Relaxed surfaces of TaZn2Cu3O6 (C2/m)

Miller indices refer to the conventional cell with roughly a = 5.4 Å, b = 9.4 Å, c = 6.0 Å, beta = 107.4°. A slab's termination, or an adsorbate's site, needn't be the most stable one. Unless it was free, the lattice is the bulk crystal's, which may come from another functional.

A (010) slab (9 Cu, 18 O, 3 Ta and 6 Zn atoms), relaxed in r2SCAN:
36
Lattice="5.3543 0 0 -1.7889 5.7824 0 0 0 27.2353" pbc="T T F"
Zn 0 0 7.636
O 1.64 1.041 7.56
O 1.925 4.741 7.56
Cu 1.783 2.891 7.685
Ta 2.677 0 8.895
O 4.333 1.092 9.022
O -0.768 4.691 9.022
Cu -0.894 2.891 9.16
O 1.845 1.046 10.439
O 1.721 4.736 10.439
Cu 1.783 2.891 10.479
Zn 0 0 10.573
Zn 2.677 0 12.046
Cu -0.894 2.891 12.078
O 4.514 1.064 12.151
O -0.948 4.718 12.151
Ta 0 0 13.618
O 1.693 1.057 13.618
Cu 1.783 2.891 13.618
O 1.872 4.725 13.618
O 4.514 1.064 15.084
O -0.948 4.718 15.084
Zn 2.677 0 15.189
Cu -0.894 2.891 15.158
Zn 0 0 16.662
O 1.845 1.046 16.796
Cu 1.783 2.891 16.756
O 1.721 4.736 16.796
Cu -0.894 2.891 18.076
O 4.333 1.092 18.214
O -0.768 4.691 18.214
Ta 2.677 0 18.341
Zn 0 0 19.599
Cu 1.783 2.891 19.551
O 1.64 1.041 19.675
O 1.925 4.741 19.675

A (13-1) slab (12 Cu, 24 O, 4 Ta and 8 Zn atoms), relaxed in r2SCAN:
48
Lattice="6.7933 0 0 2.5781 8.2546 0 0 0 23.8091" pbc="T T F"
O 2.051 1.374 7.269
O 5.969 6.839 7.362
Cu 4.463 5.861 7.625
O 7.334 3.742 7.697
O 3.135 4.654 7.793
Zn 3.65 0.307 8.042
Cu 0.588 0.527 7.991
Cu 5.802 2.882 8.192
Ta 2.286 3.062 8.151
Zn 6.975 5.54 8.206
O 4.171 2.152 8.57
O 8.51 7.947 8.699
O 2.057 2.99 10.053
O 7.516 5.662 10.118
O 6.178 8.227 10.178
Ta 8.006 7.615 10.462
Zn 4.108 2.131 10.603
Cu 7.361 2.103 10.701
Zn 2.574 4.811 10.748
Cu 4.585 7.522 10.685
Cu 5.974 4.835 10.778
O 2.965 6.767 11.051
O 5.873 1.161 11.213
O 4.39 4.034 11.26
O 7.56 7.289 12.55
O 3.498 1.908 12.596
O 2.192 4.557 12.758
Cu 5.976 6.489 13.031
Cu 2.01 0.966 13.108
Cu 7.364 3.802 13.124
Zn 2.582 6.512 13.061
Zn 5.263 0.938 13.206
Ta 3.943 3.708 13.347
O 5.771 3.096 13.631
O 4.433 5.662 13.692
O 0.521 0.078 13.756
O 3.439 3.376 15.111
O 5.201 0.916 15.239
Cu 3.569 0.187 15.618
Zn 4.975 5.783 15.603
Ta 0.292 0.007 15.658
Cu 1.99 2.542 15.818
Zn 5.721 2.762 15.768
O 8.815 6.67 16.016
O 4.615 7.582 16.112
Cu 7.487 5.463 16.184
O 5.98 4.485 16.448
O 7.32 1.695 16.54

A (100) slab (12 Cu, 24 O, 4 Ta and 8 Zn atoms), relaxed in r2SCAN with the first 24 atoms held:
48
Lattice="6.0528 0 0 0 9.2528 0 0 0 23.8262" pbc="T T F"
O 1.303 4.626 10.008
O 1.262 1.469 10.14
O 1.262 7.784 10.14
Ta 0 0 10.634
Cu 3.026 1.534 10.634
Zn 0 3.085 10.634
Cu 3.026 4.626 10.634
Zn 0 6.168 10.634
Cu 3.026 7.719 10.634
O 4.79 1.469 11.128
O 4.79 7.784 11.128
O 4.75 4.626 11.261
O 0.512 0 12.565
O 0.471 3.158 12.698
O 0.471 6.095 12.698
Cu 2.235 0 13.192
Zn 5.262 1.541 13.192
Cu 2.235 3.093 13.192
Ta 5.262 4.626 13.192
Cu 2.235 6.16 13.192
Zn 5.262 7.712 13.192
O 3.999 3.158 13.686
O 3.999 6.095 13.686
O 3.958 0 13.819
O 1.942 0 7.509
O 2.183 3.17 7.504
O 2.183 6.083 7.504
Zn 0.98 1.534 8.045
Cu 3.947 3.171 7.998
Cu 3.947 6.082 7.998
Zn 0.98 7.718 8.045
Ta 1.141 4.626 8.134
Cu 3.641 0 8.205
O 5.761 3.18 8.255
O 5.761 6.073 8.255
O 5.389 0 8.808
O 5.925 4.626 15.018
O 5.553 1.447 15.571
Cu 1.621 4.626 15.621
O 5.553 7.806 15.571
Ta 4.121 0 15.692
Cu 1.314 1.456 15.829
Zn 4.282 3.092 15.781
Zn 4.282 6.161 15.781
Cu 1.314 7.797 15.829
O 3.079 1.457 16.323
O 3.32 4.626 16.317
O 3.079 7.796 16.323
